Relaxed surfaces of YCu3O4 (Pm-3n)

Miller indices refer to the conventional cell with roughly a = 5.6 Å. A slab's termination, or an adsorbate's site, needn't be the most stable one. Unless it was free, the lattice is the bulk crystal's, which may come from another functional.

A (211) slab (60 Cu, 80 O and 20 Y atoms), relaxed in r2SCAN:
160
Lattice="7.9094 0 0 0.0126 19.3867 0 0 0 26.7339" pbc="T T F"
O 1.774 3.892 7.845
O 5.859 8.731 7.838
O 1.781 13.586 7.845
O 5.865 18.424 7.838
Cu 2.888 2.473 8.237
Cu 4.691 7.346 8.161
Cu 2.894 12.166 8.237
Cu 4.697 17.04 8.161
Cu 5.728 0.796 8.595
Cu 5.734 10.489 8.595
Cu 1.901 5.621 8.719
Cu 1.908 15.315 8.719
O 3.766 0.885 8.788
O 3.85 5.783 8.774
O 3.773 10.578 8.788
O 3.857 15.477 8.774
O 7.72 0.832 8.885
Y 0.021 3.188 8.931
O 7.844 5.689 8.876
Y 7.604 8.086 8.917
O 7.726 10.526 8.885
Y 0.027 12.881 8.931
O 7.85 15.382 8.876
Y 7.61 17.779 8.917
Cu 4.725 4.141 8.979
Cu 4.732 13.834 8.979
Cu 2.922 8.949 9.214
Cu 2.929 18.643 9.214
O 5.698 2.617 9.412
O 5.704 12.31 9.412
O 1.933 7.413 9.754
O 1.94 17.106 9.754
O 1.855 2.394 10.134
O 1.861 12.087 10.134
O 5.958 7.253 10.238
O 5.965 16.947 10.238
Cu 0.908 0.797 10.552
Cu 6.894 5.623 10.568
Cu 0.915 10.491 10.552
Cu 6.9 15.316 10.568
Y 3.942 1.711 10.936
Y 3.948 11.404 10.936
Y 3.914 6.485 10.969
Y 3.92 16.178 10.969
O 7.84 4.013 11.115
O 7.848 8.918 11.107
O 7.846 13.707 11.115
O 7.854 18.612 11.107
Cu 1.927 4.039 11.174
O 3.855 4.07 11.213
O 3.95 8.94 11.165
Cu 5.869 8.921 11.204
Cu 1.934 13.732 11.174
O 3.861 13.764 11.213
O 3.956 18.633 11.165
Cu 5.875 18.614 11.204
Cu 0.95 7.319 11.557
Cu 0.957 17.012 11.557
Cu 6.89 2.456 11.683
Cu 6.897 12.149 11.683
O 5.908 0.916 12.175
O 1.913 5.747 12.161
O 5.914 10.609 12.175
O 1.919 15.44 12.161
O 1.958 0.763 12.3
O 5.905 5.575 12.291
O 1.964 10.456 12.3
O 5.911 15.269 12.291
Cu 4.925 4 12.843
Cu 2.984 8.88 12.837
Cu 4.931 13.693 12.843
Cu 2.99 18.573 12.837
O 3.956 7.28 13.34
Cu 5.905 7.274 13.333
O 7.847 7.28 13.259
O 3.962 16.974 13.34
Cu 5.912 16.967 13.333
O 7.853 16.974 13.259
Y 7.897 0.005 13.367
Cu 1.985 2.429 13.401
O 3.934 2.423 13.394
Y 7.9 4.852 13.367
Y 7.903 9.698 13.367
Cu 1.991 12.123 13.401
O 3.941 12.117 13.394
Y 7.906 14.545 13.367
O 0.044 2.423 13.475
O 0.05 12.116 13.475
Cu 4.907 0.824 13.897
Cu 2.966 5.703 13.891
Cu 4.913 10.517 13.897
Cu 2.972 15.397 13.891
O 1.986 4.128 14.443
O 5.933 8.941 14.434
O 1.992 13.822 14.443
O 5.939 18.634 14.434
O 5.978 3.957 14.573
O 1.983 8.788 14.559
O 5.984 13.65 14.573
O 1.989 18.481 14.559
Cu 1 7.248 15.051
Cu 1.006 16.941 15.051
Cu 6.94 2.385 15.177
Cu 6.946 12.078 15.177
Cu 2.021 0.782 15.53
O 4.036 5.633 15.521
Cu 2.028 10.476 15.53
O 4.042 15.327 15.521
O 0.043 0.785 15.626
O 3.94 0.764 15.568
O 0.05 5.69 15.619
Cu 5.963 5.665 15.56
O 0.049 10.479 15.626
O 3.947 10.457 15.568
O 0.057 15.384 15.619
Cu 5.969 15.358 15.56
Y 3.977 3.219 15.765
Y 3.948 7.993 15.798
Y 3.983 12.912 15.765
Y 3.955 17.686 15.798
Cu 0.996 4.081 16.166
Cu 6.982 8.906 16.182
Cu 1.003 13.774 16.166
Cu 6.988 18.599 16.182
O 1.932 2.45 16.496
O 1.938 12.144 16.496
O 6.035 7.31 16.6
O 6.042 17.003 16.6
O 5.957 2.291 16.98
O 5.963 11.984 16.98
O 2.193 7.087 17.322
O 2.199 16.78 17.322
Cu 4.968 0.754 17.52
Cu 4.975 10.448 17.52
Y 0.287 1.618 17.817
Cu 3.165 5.563 17.754
Y 7.87 6.516 17.803
O 0.171 8.871 17.849
Y 0.293 11.311 17.817
Cu 3.171 15.256 17.754
Y 7.876 16.209 17.803
O 0.177 18.565 17.849
O 0.047 4.015 17.858
O 4.124 8.819 17.945
O 0.053 13.708 17.858
O 4.131 18.512 17.945
O 4.04 3.92 17.96
Cu 5.989 4.082 18.015
O 4.046 13.613 17.96
Cu 5.996 13.776 18.015
Cu 2.162 8.908 18.139
Cu 2.169 18.601 18.139
Cu 5.002 7.231 18.496
Cu 5.009 16.924 18.496
Cu 3.2 2.357 18.573
Cu 3.206 12.051 18.573
O 2.031 0.973 18.896
O 6.116 5.811 18.889
O 2.038 10.666 18.896
O 6.122 15.505 18.889

A (110) slab (36 Cu, 48 O and 12 Y atoms), relaxed in r2SCAN with the first 32 atoms held:
96
Lattice="7.9094 0 0 -0.0126 11.1899 0 0 0 26.1976" pbc="T T F"
O 0.011 1.387 11.614
Cu 1.98 1.402 11.616
O 3.949 1.412 11.608
O 0 4.183 11.631
Cu 1.968 4.193 11.623
O 3.937 4.208 11.625
O 0.005 6.982 11.614
Cu 1.974 6.997 11.616
O 3.942 7.007 11.608
O -0.006 9.778 11.631
Cu 1.962 9.788 11.623
O 3.931 9.803 11.625
Cu 4.937 0 12.607
Cu 6.915 2.792 12.607
Cu 4.931 5.594 12.607
Cu 6.909 8.387 12.607
Y 0 0 13.598
O 1.977 1.4 13.598
O 5.929 1.394 13.581
Y 3.952 2.797 13.598
O 1.974 4.201 13.615
O 5.926 4.195 13.598
Y -0.006 5.595 13.598
O 1.971 6.995 13.598
O 5.923 6.989 13.581
Y 3.945 8.392 13.598
O 1.967 9.796 13.615
O 5.92 9.79 13.598
Cu 2.972 0 14.589
Cu 0.988 2.803 14.59
Cu 2.966 5.595 14.589
Cu 0.982 8.398 14.59
O 4.116 1.397 7.824
Cu 5.931 1.38 7.817
O 7.751 1.37 7.824
O 4.108 4.164 7.841
Cu 5.923 4.175 7.83
O 7.743 4.195 7.833
O 4.11 6.992 7.824
Cu 5.925 6.975 7.817
O 7.744 6.965 7.824
O 4.102 9.759 7.841
Cu 5.917 9.77 7.83
O 7.736 9.79 7.833
Cu 3.098 2.777 8.569
Cu 0.843 5.583 8.565
Cu 3.092 8.372 8.569
Cu 0.837 11.178 8.565
Y 0.081 2.785 9.49
Y 3.862 5.584 9.495
Y 0.075 8.38 9.49
Y 3.856 11.179 9.495
O 1.967 1.378 9.566
O 1.966 4.186 9.585
O 1.961 6.973 9.566
O 1.96 9.781 9.585
O 5.931 1.397 9.81
O 5.93 4.205 9.834
O 5.924 6.992 9.81
O 5.924 9.8 9.834
Cu 6.918 0.003 10.702
Cu 4.948 2.798 10.692
Cu 6.912 5.598 10.702
Cu 4.942 8.393 10.692
O 4.035 1.415 15.663
Cu 5.925 1.394 15.686
O 7.814 1.379 15.665
O 4.037 4.186 15.671
Cu 5.923 4.198 15.695
O 7.81 4.21 15.67
O 4.028 7.01 15.663
Cu 5.918 6.989 15.686
O 7.808 6.973 15.665
O 4.031 9.781 15.671
Cu 5.917 9.793 15.695
O 7.804 9.805 15.67
Cu 3.007 2.803 16.588
Cu 0.92 5.59 16.593
Cu 3.001 8.398 16.588
Cu 0.914 11.185 16.593
Y 3.694 0.003 17.509
O 1.968 1.396 17.486
Y 0.245 2.794 17.506
O 1.963 4.2 17.509
Y 3.687 5.598 17.509
O 1.962 6.991 17.486
Y 0.239 8.389 17.506
O 1.957 9.795 17.509
Cu 5.926 1.396 19.248
Cu 5.923 4.195 19.245
Cu 5.92 6.992 19.248
Cu 5.917 9.79 19.245
O 7.046 2.797 19.295
O 4.798 5.592 19.295
O 7.04 8.392 19.295
O 4.793 11.187 19.295
